Relaxed surfaces of Zr6In2N (Fm-3m)

Miller indices refer to the conventional cell with roughly a = 9.0 Å. A slab's termination, or an adsorbate's site, needn't be the most stable one. Unless it was free, the lattice is the bulk crystal's, which may come from another functional.

A (100) slab (4 In, 2 N and 12 Zr atoms), relaxed in r2SCAN with the first 9 atoms held:
18
Lattice="6.3685 0 0 0 6.3685 0 0 0 21.7779" pbc="T T F"
Zr 3.184 3.184 6.328
Zr 0 0 6.389
In 3.184 0 6.359
In 0 3.184 6.359
N 0 0 8.525
Zr 1.608 1.608 8.525
Zr 4.76 1.608 8.525
Zr 1.608 4.76 8.525
Zr 4.76 4.76 8.525
Zr 0 0 10.768
In 3.184 0 10.821
In 0 3.184 10.821
Zr 3.184 3.184 10.827
Zr 1.629 1.629 12.985
Zr 4.739 1.629 12.985
Zr 1.629 4.739 12.985
Zr 4.739 4.739 12.985
N 3.184 3.184 13.268

A (100) slab (4 In, 2 N and 12 Zr atoms), relaxed in r2SCAN with the first 9 atoms held:
18
Lattice="6.3685 0 0 0 6.3685 0 0 0 21.7779" pbc="T T F"
N 3.184 3.184 6.069
Zr 1.63 1.63 6.329
Zr 4.738 1.63 6.329
Zr 1.63 4.738 6.329
Zr 4.738 4.738 6.329
Zr 0 0 8.479
In 3.184 0 8.502
In 0 3.184 8.502
Zr 3.184 3.184 8.525
N 0 0 10.716
Zr 1.63 1.63 10.805
Zr 4.738 1.63 10.805
Zr 1.63 4.738 10.805
Zr 4.738 4.738 10.805
Zr 0 0 12.866
In 3.184 0 12.954
In 0 3.184 12.954
Zr 3.184 3.184 13.014

A (100) slab with CO added as an adsorbate (1 C, 4 In, 2 N, 1 O and 12 Zr atoms), relaxed in r2SCAN with the first 9 atoms held:
20
Lattice="6.3685 0 0 0 6.3685 0 0 0 21.7779" pbc="T T F"
Zr 3.184 3.184 6.328
Zr 0 0 6.389
In 3.184 0 6.359
In 0 3.184 6.359
N 0 0 8.525
Zr 1.608 1.608 8.525
Zr 4.76 1.608 8.525
Zr 1.608 4.76 8.525
Zr 4.76 4.76 8.525
Zr 3.184 3.14 10.723
Zr 0 0 10.772
In 0 3.224 10.786
In 3.184 6.34 10.8
Zr 1.6 1.658 12.848
Zr 4.768 1.658 12.848
N 3.184 3.246 13.145
Zr 1.582 4.747 13.052
Zr 4.786 4.747 13.052
C 0 0.124 13.35
O 0 5.368 14.272

A (100) slab with CO added as an adsorbate (1 C, 4 In, 2 N, 1 O and 12 Zr atoms), relaxed in r2SCAN with the first 9 atoms held:
20
Lattice="6.3685 0 0 0 6.3685 0 0 0 21.7779" pbc="T T F"
Zr 3.184 3.184 6.328
Zr 0 0 6.389
In 3.184 0 6.359
In 0 3.184 6.359
N 0 0 8.525
Zr 1.608 1.608 8.525
Zr 4.76 1.608 8.525
Zr 1.608 4.76 8.525
Zr 4.76 4.76 8.525
Zr 0.043 0 10.784
In 3.234 0 10.798
Zr 3.127 3.184 10.801
In 6.336 3.184 10.866
Zr 1.71 1.606 13.029
Zr 1.71 4.762 13.029
Zr 4.709 1.569 13.152
N 3.264 3.184 13.21
Zr 4.709 4.801 13.152
C 3.094 0 13.788
O 4.311 0 14.543

A (100) slab with H added as an adsorbate (1 H, 4 In, 2 N and 12 Zr atoms), relaxed in r2SCAN with the first 9 atoms held:
19
Lattice="6.3685 0 0 0 6.3685 0 0 0 21.7779" pbc="T T F"
Zr 3.184 3.184 6.328
Zr 0 0 6.389
In 3.184 0 6.359
In 0 3.184 6.359
N 0 0 8.525
Zr 1.608 1.608 8.525
Zr 4.76 1.608 8.525
Zr 1.608 4.76 8.525
Zr 4.76 4.76 8.525
Zr 0 0 10.788
In 3.184 0 10.823
In 0 3.184 10.823
Zr 3.184 3.184 10.835
H 0 0 12.926
Zr 1.632 1.632 12.974
Zr 4.737 1.632 12.974
Zr 1.632 4.737 12.974
Zr 4.737 4.737 12.974
N 3.184 3.184 13.28

A (100) slab with H added as an adsorbate (1 H, 4 In, 2 N and 12 Zr atoms), relaxed in r2SCAN with the first 9 atoms held:
19
Lattice="6.3685 0 0 0 6.3685 0 0 0 21.7779" pbc="T T F"
Zr 3.184 3.184 6.328
Zr 0 0 6.389
In 3.184 0 6.359
In 0 3.184 6.359
N 0 0 8.525
Zr 1.608 1.608 8.525
Zr 4.76 1.608 8.525
Zr 1.608 4.76 8.525
Zr 4.76 4.76 8.525
Zr 0.001 0 10.774
In 3.184 0 10.836
In 0 3.184 10.775
Zr 3.184 3.184 10.839
Zr 1.61 1.644 12.972
Zr 4.758 1.644 12.971
Zr 1.61 4.724 12.972
Zr 4.758 4.725 12.971
N 3.184 3.184 13.298
H 0.001 3.184 13.765

A (110) slab (8 In, 4 N and 24 Zr atoms, net moment 7.9 μB), relaxed in r2SCAN:
36
Lattice="6.3685 0 0 0 9.0064 0 0 0 27.7697" pbc="T T F"
Zr 1.518 0 7.727
Zr 4.851 0 7.727
In 3.184 2.254 9.046
In 3.184 6.753 9.046
Zr 0 2.33 9.051
Zr 0 6.676 9.051
N 0 0 9.234
Zr 1.643 4.503 10.603
Zr 4.725 4.503 10.603
Zr 1.622 0 10.763
Zr 4.747 0 10.763
In 0 2.288 12.226
N 3.184 4.503 12.234
In 0 6.718 12.226
Zr 3.184 2.266 12.377
Zr 3.184 6.741 12.377
Zr 1.582 0 13.854
Zr 4.787 0 13.854
Zr 1.603 4.503 13.916
Zr 4.766 4.503 13.916
Zr 0 2.238 15.393
Zr 0 6.769 15.393
N 0 0 15.535
In 3.184 2.215 15.543
In 3.184 6.791 15.543
Zr 1.562 4.503 17.007
Zr 4.806 4.503 17.007
Zr 1.541 0 17.167
Zr 4.828 0 17.167
N 3.184 4.503 18.536
In 0 2.25 18.723
Zr 3.184 2.173 18.719
In 0 6.757 18.723
Zr 3.184 6.833 18.719
Zr 1.666 4.503 20.042
Zr 4.702 4.503 20.042

A (511) slab (12 In, 6 N and 36 Zr atoms, net moment 10.2 μB), relaxed in r2SCAN:
54
Lattice="6.3685 0 0 -3.1843 16.5459 0 0 0 24.5775" pbc="T T F"
In 3.184 0.521 7.662
Zr 0 0.551 7.651
Zr -1.638 8.933 7.787
Zr 1.638 8.933 7.787
N 3.184 10.45 7.924
Zr 3.184 3.631 8.337
In 0 3.571 8.367
Zr -1.614 11.862 8.561
Zr 1.614 11.862 8.561
Zr 0 6.504 9.165
In 3.184 6.704 9.187
Zr -1.608 14.94 9.197
Zr 1.608 14.94 9.197
N 3.184 16.531 9.652
Zr 1.617 1.571 10.111
Zr 4.751 1.571 10.111
In 0 9.795 10.212
Zr 3.184 9.811 10.272
Zr 1.634 4.518 10.891
Zr 4.735 4.518 10.891
In 3.184 12.883 11.04
Zr 0 12.916 11.08
N 0 6.078 11.289
Zr 1.593 7.627 11.808
Zr 4.775 7.627 11.808
In 0 15.932 11.827
Zr 3.184 15.965 11.808
Zr 3.184 2.419 12.77
In 0 2.452 12.751
Zr -1.593 10.757 12.77
Zr 1.593 10.757 12.77
N 0 12.306 13.288
Zr 0 5.469 13.498
In 3.184 5.501 13.537
Zr -1.634 13.866 13.687
Zr 1.634 13.866 13.687
Zr 3.184 8.573 14.305
In 0 8.589 14.366
Zr 1.567 0.267 14.466
Zr 4.801 0.267 14.466
N 3.184 1.854 14.925
Zr 1.608 3.444 15.381
Zr 4.761 3.444 15.381
In 3.184 11.68 15.391
Zr 0 11.88 15.412
Zr 1.614 6.522 16.016
Zr 4.755 6.522 16.016
In 0 14.813 16.211
Zr 3.184 14.753 16.24
N 3.184 7.934 16.654
Zr -1.638 9.451 16.791
Zr 1.638 9.451 16.791
In 0 1.317 16.916
Zr 3.184 1.287 16.927

A (211) slab (12 In, 6 N and 36 Zr atoms, net moment 16.1 μB), relaxed in r2SCAN with the first 27 atoms held:
54
Lattice="6.3685 0 0 0 15.5996 0 0 0 26.9781" pbc="T T F"
Zr 0 6.513 11.177
In 3.184 6.5 11.196
N 3.184 10.4 11.196
Zr 0 14.286 11.215
In 3.184 14.3 11.196
Zr 1.608 3.887 12.106
Zr 4.76 3.887 12.106
Zr 1.576 11.713 12.124
Zr 4.793 11.713 12.124
In 0 1.3 13.034
Zr 3.184 1.313 13.015
N 0 5.2 13.034
In 0 9.1 13.034
Zr 3.184 9.086 13.053
Zr 1.576 14.286 13.944
Zr 4.793 14.286 13.944
Zr 1.608 6.513 13.963
Zr 4.76 6.513 13.963
N 3.184 0 14.873
Zr 0 3.887 14.891
In 3.184 3.9 14.873
Zr 0 11.713 14.854
In 3.184 11.7 14.873
Zr 1.576 1.313 15.801
Zr 4.793 1.313 15.801
Zr 1.608 9.086 15.782
Zr 4.76 9.086 15.782
In 3.184 1.159 7.638
Zr 0 1.265 7.747
Zr 1.58 14.283 8.468
Zr 4.788 14.283 8.468
In 0 11.637 9.194
In 0 3.907 9.431
Zr 3.184 3.907 9.383
Zr 3.184 11.68 9.385
N 0 15.564 9.402
Zr 1.612 1.383 10.304
Zr 4.757 1.383 10.304
Zr 1.623 9.13 10.274
Zr 4.745 9.13 10.274
Zr 3.184 6.487 16.627
In 0 6.541 16.696
N 0 10.416 16.733
Zr 3.184 14.398 16.706
In 0 14.35 16.838
Zr 1.613 4.005 17.579
Zr 4.755 4.005 17.579
Zr 1.572 11.733 17.586
Zr 4.796 11.733 17.586
N 3.184 5.151 18.648
In 3.184 9.195 18.637
Zr 0 9.255 18.556
Zr 1.653 6.567 19.248
Zr 4.715 6.567 19.248

A (221) slab (14 In, 7 N and 42 Zr atoms, net moment 19.1 μB), relaxed in r2SCAN:
63
Lattice="6.3685 0 0 0 19.1055 0 0 0 27.0394" pbc="T T F"
Zr 1.524 1.646 7.795
Zr 4.844 1.646 7.795
In 3.184 4.267 8.275
Zr 0 4.245 8.418
Zr 1.614 6.898 9.105
Zr 4.755 6.898 9.105
N 0 2.086 9.234
In 0 9.593 9.603
Zr 3.184 9.522 9.762
Zr 0 18.958 9.765
In 3.184 19.088 9.772
Zr 1.566 12.254 10.437
Zr 4.803 12.254 10.437
N 3.184 7.468 10.547
Zr 1.621 2.667 10.666
Zr 4.748 2.667 10.666
In 3.184 14.889 11.04
Zr 0 14.891 11.109
In 0 5.318 11.321
Zr 3.184 5.33 11.408
N 0 12.801 11.882
Zr 1.621 17.505 11.962
Zr 4.748 17.505 11.962
Zr 1.58 7.93 12.102
Zr 4.789 7.93 12.102
In 3.184 10.648 12.641
Zr 0 10.65 12.72
In 0 1.036 12.837
Zr 3.184 1.082 12.892
Zr 1.593 13.278 13.454
Zr 4.776 13.278 13.454
N 3.184 18.044 13.52
Zr 1.593 3.705 13.585
Zr 4.776 3.705 13.585
Zr 3.184 15.9 14.148
In 0 15.946 14.202
Zr 0 6.333 14.319
In 3.184 6.335 14.399
Zr 1.58 9.053 14.938
Zr 4.789 9.053 14.938
Zr 1.621 18.583 15.077
Zr 4.748 18.583 15.077
N 0 4.181 15.158
Zr 3.184 11.653 15.631
In 0 11.664 15.718
Zr 0 2.092 15.93
In 3.184 2.093 15.999
Zr 1.621 14.316 16.373
Zr 4.748 14.316 16.373
N 3.184 9.515 16.493
Zr 1.566 4.728 16.602
Zr 4.803 4.728 16.602
Zr 3.184 7.46 17.278
In 3.184 17.001 17.268
Zr 0 17.131 17.274
In 0 7.39 17.437
N 0 14.897 17.805
Zr 1.614 10.085 17.935
Zr 4.755 10.085 17.935
Zr 0 12.738 18.622
In 3.184 12.715 18.765
Zr 1.524 15.337 19.244
Zr 4.844 15.337 19.244

A (310) slab (16 In, 8 N and 48 Zr atoms, net moment 8.8 μB), relaxed in r2SCAN:
72
Lattice="9.0064 0 0 0 14.2404 0 0 0 26.407" pbc="T T F"
Zr 0 6.674 7.677
Zr 0 13.877 7.652
N 0 8.751 8.177
In 2.279 1.452 8.347
In 6.727 1.452 8.347
Zr 2.204 8.612 8.313
Zr 6.802 8.612 8.313
Zr 4.503 3.61 8.904
Zr 0 3.526 8.975
Zr 0 10.757 9.009
Zr 4.503 10.683 9.084
In 2.232 5.695 9.547
In 6.774 5.695 9.547
Zr 2.294 12.803 9.638
N 4.503 12.778 9.646
Zr 6.713 12.803 9.638
Zr 4.503 0.686 10.279
Zr 4.503 7.711 10.292
Zr 0 0.659 10.354
Zr 0 7.812 10.402
N 0 2.861 10.984
Zr 2.344 2.878 11.078
Zr 6.662 2.878 11.078
In 2.254 9.969 11.078
In 6.752 9.969 11.078
Zr 4.503 4.945 11.723
Zr 0 5.011 11.773
Zr 0 12.13 11.816
Zr 4.503 12.081 11.877
N 4.503 7.141 12.436
Zr 2.254 7.102 12.456
Zr 6.753 7.102 12.456
In 2.265 14.231 12.478
In 6.741 14.231 12.478
Zr 0 2.184 13.135
Zr 0 9.231 13.182
Zr 4.503 9.281 13.225
Zr 4.503 2.088 13.272
In 2.238 4.281 13.929
In 6.768 4.281 13.929
N 0 11.372 13.971
Zr 2.249 11.411 13.951
Zr 6.757 11.411 13.951
Zr 0 6.431 14.53
Zr 4.503 6.382 14.591
Zr 4.503 13.502 14.634
Zr 0 13.568 14.684
Zr 2.159 1.394 15.328
Zr 6.848 1.394 15.328
In 2.249 8.543 15.329
In 6.757 8.543 15.329
N 4.503 1.411 15.423
Zr 4.503 10.701 16.004
Zr 0 3.586 16.128
Zr 4.503 3.613 16.053
Zr 0 10.801 16.115
N 0 5.735 16.761
Zr 2.209 5.71 16.769
Zr 6.797 5.71 16.769
In 2.271 12.818 16.86
In 6.735 12.818 16.86
Zr 0 7.829 17.323
Zr 4.503 0.746 17.432
Zr 4.503 7.755 17.397
Zr 0 0.662 17.503
In 2.224 2.82 18.06
In 6.782 2.82 18.06
Zr 2.299 9.901 18.094
Zr 6.707 9.901 18.094
N 4.503 9.762 18.23
Zr 4.503 11.839 18.73
Zr 4.503 4.635 18.755

A (331) slab (10 In, 5 N and 30 Zr atoms, net moment 12.8 μB), relaxed in r2SCAN:
45
Lattice="6.3685 0 0 3.1843 13.8799 0 0 0 26.396" pbc="T T F"
Zr 1.523 1.117 7.773
Zr 4.845 1.117 7.773
In 3.184 3.681 8.504
Zr 6.369 3.65 8.655
N 6.369 1.416 9.245
Zr 1.625 6.246 9.59
Zr 4.744 6.246 9.59
Zr 3.184 13.014 9.573
In 6.369 13.119 9.56
In 6.369 8.802 10.448
Zr 3.184 8.81 10.482
Zr 1.625 1.818 10.725
Zr 4.743 1.818 10.725
N 3.184 6.671 11.091
In 6.369 4.416 11.628
Zr 4.806 11.308 11.589
Zr 7.931 11.308 11.589
Zr 3.184 4.432 11.693
Zr 4.788 6.939 12.688
Zr 7.949 6.939 12.688
In 3.184 13.848 12.727
Zr 6.369 13.873 12.764
N 6.369 11.688 13.198
Zr 6.369 9.504 13.632
Zr 1.604 2.558 13.708
Zr 4.765 2.558 13.708
In 3.184 9.529 13.669
Zr 6.369 5.065 14.703
In 3.184 5.081 14.768
Zr 4.806 12.068 14.807
Zr 7.931 12.068 14.807
N 6.369 2.825 15.305
Zr 4.81 7.679 15.671
Zr 7.927 7.679 15.671
In 3.184 0.695 15.948
Zr 6.369 0.687 15.914
Zr 1.56 3.251 16.806
Zr 4.809 3.251 16.806
In 6.369 10.258 16.836
Zr 3.184 10.362 16.823
N 3.184 8.081 17.151
Zr 3.184 5.847 17.741
In 6.369 5.816 17.892
Zr 4.707 8.38 18.623
Zr 8.03 8.38 18.623

A (310) slab (16 In, 8 N and 48 Zr atoms, net moment 14.8 μB), relaxed in r2SCAN with the first 31 atoms held:
72
Lattice="9.0064 0 0 0 14.2404 0 0 0 27.8456" pbc="T T F"
Zr 0 5.006 11.787
Zr 4.503 4.962 11.772
Zr 0 12.112 11.758
Zr 4.503 12.097 11.801
In 2.252 0 12.491
In 6.755 0 12.491
Zr 2.229 7.12 12.491
N 4.503 7.12 12.491
Zr 6.778 7.12 12.491
Zr 0 2.129 13.225
Zr 4.503 2.143 13.182
Zr 0 9.234 13.196
Zr 4.503 9.278 13.211
In 2.252 4.272 13.915
In 6.755 4.272 13.915
N 0 11.392 13.915
Zr 2.275 11.392 13.915
Zr 6.732 11.392 13.915
Zr 0 6.415 14.606
Zr 4.503 6.401 14.649
Zr 4.503 13.506 14.62
Zr 0 13.55 14.635
Zr 2.229 1.424 15.34
N 4.503 1.424 15.34
Zr 6.778 1.424 15.34
In 2.252 8.544 15.34
In 6.755 8.544 15.34
Zr 0 3.538 16.044
Zr 4.503 10.688 16.03
Zr 4.503 3.582 16.059
Zr 0 10.673 16.073
Zr 0 6.568 7.786
N 0 8.689 8.178
Zr 2.193 8.541 8.341
Zr 6.814 8.541 8.341
Zr 0 10.707 9.022
Zr 4.503 10.677 9.047
Zr 0 3.453 9.056
N 4.503 12.811 9.464
In 2.237 5.654 9.595
In 6.77 5.654 9.595
Zr 2.306 12.793 9.71
Zr 6.701 12.793 9.71
Zr 4.503 7.708 10.341
Zr 4.503 0.599 10.366
Zr 0 0.673 10.401
Zr 0 7.896 10.451
Zr 2.289 2.798 11.037
Zr 6.718 2.798 11.037
N 0 2.861 11.062
In 2.27 9.97 11.062
In 6.736 9.97 11.062
N 0 5.744 16.735
Zr 2.286 5.629 16.785
Zr 6.72 5.629 16.785
In 2.253 12.833 16.822
In 6.753 12.833 16.822
Zr 4.503 0.796 17.442
Zr 4.503 7.73 17.433
Zr 0 0.76 17.48
Zr 0 7.845 17.55
In 2.238 2.839 18.125
In 6.768 2.839 18.125
N 4.503 9.885 18.096
Zr 2.194 10.006 18.241
Zr 6.812 10.006 18.241
Zr 0 4.995 18.75
Zr 4.503 11.931 18.782
Zr 4.503 4.89 18.858
In 2.255 7.147 19.463
In 6.751 7.147 19.463
Zr 4.503 9.09 20.061
